Relaxed point defects in SrTh2Sb2Bi (P-3m1)

Each is one defect in a periodic cell, named by the atoms that it adds and removes. Nearby atoms may have rearranged, and its site needn't be the most stable one. Unless it was free, the lattice is the bulk crystal's, which may come from another functional.

One Sr vacancy (Bi9Sb18Sr8Th18), relaxed in r2SCAN+rVV10:
53
Lattice="13.7214 0 0 -6.8607 11.8831 0 6.8607 3.961 11.3913" pbc="T T T"
Sr 4.522 0 0
Sr 9.199 0 0
Sr -2.261 3.916 0
Sr 2.261 3.916 0
Sr 6.861 3.961 0
Sr 0 7.922 0
Sr -4.6 7.967 0
Sr 4.6 7.967 0
Sb 6.861 1.312 2.026
Sb 0 5.284 2.041
Sb 4.567 5.285 2.026
Sb 9.155 5.285 2.026
Sb -2.285 9.241 2.041
Sb 2.285 9.241 2.041
Sb 2.264 1.307 2.052
Sb 11.457 1.307 2.052
Sb 6.861 9.269 2.052
Th 4.56 2.633 3.759
Th 9.161 2.633 3.759
Th 13.721 2.617 3.751
Th 2.29 6.6 3.778
Th 6.861 6.617 3.759
Th 11.431 6.6 3.778
Th 0 10.567 3.778
Th 4.594 10.575 3.751
Th 9.127 10.575 3.751
Bi 2.287 3.96 5.696
Bi 6.861 3.961 5.677
Bi 11.434 3.96 5.696
Bi 0 7.922 5.696
Bi 4.575 7.922 5.696
Bi 9.147 7.922 5.696
Bi -2.287 11.884 5.696
Bi 2.287 11.884 5.696
Bi 6.861 11.883 5.714
Th 4.594 5.27 7.64
Th 9.127 5.27 7.64
Th 13.721 5.277 7.613
Th 2.29 9.244 7.613
Th 6.861 9.227 7.633
Th 11.431 9.244 7.613
Th 0 13.227 7.64
Th 4.56 13.211 7.633
Th 9.161 13.211 7.633
Sb 6.861 6.576 9.339
Sb 11.437 6.603 9.35
Sb 16.006 6.603 9.35
Sb 13.721 10.56 9.35
Sb 2.264 14.537 9.339
Sb 11.457 14.537 9.339
Sb 4.567 10.559 9.365
Sb 9.155 10.559 9.365
Sb 6.861 14.532 9.365

One Th vacancy (Bi9Sb18Sr9Th17), relaxed in r2SCAN+rVV10:
53
Lattice="13.7214 0 0 -6.8607 11.8831 0 6.8607 3.961 11.3913" pbc="T T T"
Sr 13.721 0.037 0.042
Sr 2.255 3.943 0.042
Sr 11.466 3.943 0.042
Sr 0 7.917 0.011
Sr -2.291 11.886 0.011
Sr 2.291 11.886 0.011
Sb 4.584 5.288 2.033
Sb 9.137 5.288 2.033
Sb 6.861 9.23 2.033
Sb 2.306 1.309 2.051
Sb 6.861 1.325 2.055
Sb 11.416 1.309 2.051
Sb 0 5.303 2.051
Sb -2.291 9.24 2.055
Sb 2.291 9.24 2.055
Th 4.503 2.622 3.736
Th 9.218 2.622 3.736
Th 2.236 6.55 3.736
Th 11.486 6.55 3.736
Th 4.593 10.633 3.736
Th 9.128 10.633 3.736
Th 6.861 6.602 3.781
Th 0 10.563 3.754
Bi 6.861 3.942 5.669
Bi 11.483 3.933 5.662
Bi 15.96 3.933 5.662
Bi 0 7.928 5.694
Bi 4.557 7.932 5.669
Bi 9.164 7.932 5.669
Bi -2.282 11.88 5.694
Bi 2.282 11.88 5.694
Bi 6.861 11.939 5.662
Th 4.561 5.274 7.599
Th 9.161 5.274 7.599
Th 13.721 5.26 7.589
Th 2.296 9.237 7.62
Th 11.425 9.237 7.62
Th 6.861 9.258 7.599
Th 0 13.214 7.62
Th 4.592 13.214 7.589
Th 9.129 13.214 7.589
Sb 6.861 6.602 9.321
Sb 11.433 6.603 9.343
Sb 16.009 6.603 9.343
Sb 4.573 10.561 9.343
Sb 9.148 10.561 9.343
Sb 13.721 10.563 9.349
Sb 2.285 14.524 9.343
Sb 11.436 14.524 9.343
Sb 6.861 14.524 9.354
Sr 13.721 7.911 11.387
Sr 2.296 11.889 11.387
Sr 11.425 11.889 11.387

One Bi vacancy (Bi8Sb18Sr9Th18), relaxed in r2SCAN+rVV10:
53
Lattice="13.7214 0 0 -6.8607 11.8831 0 6.8607 3.961 11.3913" pbc="T T T"
Sr -2.28 3.961 0
Sr 2.28 3.961 0
Sr 6.861 3.961 0
Sr -4.57 7.928 0
Sr 4.57 7.928 0
Sr -2.29 11.877 0
Sr 2.29 11.877 0
Sr 0 7.922 0.057
Sb 2.263 1.307 2.042
Sb 6.861 1.317 2.037
Sb 11.458 1.307 2.042
Sb 4.571 5.283 2.037
Sb 9.15 5.283 2.037
Sb 6.861 9.269 2.042
Sb 0 5.238 2.085
Sb -2.325 9.264 2.085
Sb 2.325 9.264 2.085
Th 4.559 2.632 3.775
Th 9.163 2.632 3.775
Th 13.721 2.606 3.819
Th 2.298 6.595 3.805
Th 6.861 6.619 3.775
Th 11.423 6.595 3.805
Th 0 10.576 3.805
Th 4.604 10.58 3.819
Th 9.118 10.58 3.819
Bi 11.443 3.947 5.696
Bi 16 3.947 5.696
Bi 6.861 3.961 5.682
Bi 4.582 7.936 5.696
Bi 9.14 7.936 5.696
Bi 13.721 7.922 5.71
Bi 2.303 11.883 5.696
Bi 11.418 11.883 5.696
Th 4.562 5.288 7.586
Th 9.159 5.288 7.586
Th 13.721 5.264 7.616
Th 2.302 9.251 7.616
Th 6.861 9.277 7.572
Th 11.419 9.251 7.616
Th 0 13.19 7.586
Th 4.604 13.186 7.572
Th 9.118 13.186 7.572
Sb 6.861 6.646 9.306
Sb 4.597 10.576 9.35
Sb 9.124 10.576 9.35
Sb 2.325 14.502 9.306
Sb 6.861 14.497 9.35
Sb 11.397 14.502 9.306
Sb 11.432 6.6 9.355
Sb 16.011 6.6 9.355
Sb 13.721 10.566 9.355
Sr 6.861 3.961 11.334

One Sb vacancy (Bi9Sb17Sr9Th18), relaxed in r2SCAN+rVV10:
53
Lattice="13.7214 0 0 -6.8607 11.8831 0 6.8607 3.961 11.3913" pbc="T T T"
Sr 0.005 0.003 -0.001
Sr 4.569 0.003 -0.001
Sr 9.148 0.006 0.013
Sr 2.287 3.955 -0.001
Sr -0.005 7.919 0.013
Sr 4.579 7.919 0.013
Sb 6.826 1.324 2.039
Sb 11.469 1.324 2.039
Sb 0.014 5.25 2.039
Sb 4.559 5.25 2.039
Sb 9.148 5.281 2.032
Sb 2.287 9.242 2.039
Sb -2.307 9.271 2.039
Sb 6.881 9.271 2.039
Th 4.553 2.629 3.807
Th 9.148 2.637 3.77
Th 13.742 2.629 3.807
Th 2.287 6.599 3.781
Th 6.857 6.604 3.77
Th 11.438 6.604 3.77
Th -0.002 10.564 3.781
Th 4.576 10.564 3.781
Th 9.148 10.586 3.807
Bi 6.834 3.946 5.666
Bi 11.461 3.946 5.666
Bi 16.008 3.96 5.703
Bi 4.58 7.918 5.694
Bi 13.715 7.918 5.694
Bi 9.148 7.953 5.666
Bi 2.287 11.891 5.694
Bi 6.861 11.883 5.703
Bi 11.434 11.883 5.703
Th 4.57 5.276 7.605
Th 9.148 5.281 7.558
Th 13.725 5.276 7.605
Th 2.287 9.242 7.605
Th 6.864 9.248 7.605
Th 11.431 9.248 7.605
Th -0.007 13.203 7.605
Th 4.581 13.203 7.605
Th 9.148 13.203 7.618
Sb 6.879 6.591 9.351
Sb 11.416 6.591 9.351
Sb 16.008 6.603 9.352
Sb 4.573 10.562 9.352
Sb 9.148 10.553 9.365
Sb 13.722 10.562 9.352
Sb 2.287 14.545 9.351
Sb 6.853 14.528 9.365
Sb 11.443 14.528 9.365
Sr 4.581 7.918 11.382
Sr 13.714 7.918 11.382
Sr 2.287 11.892 11.382
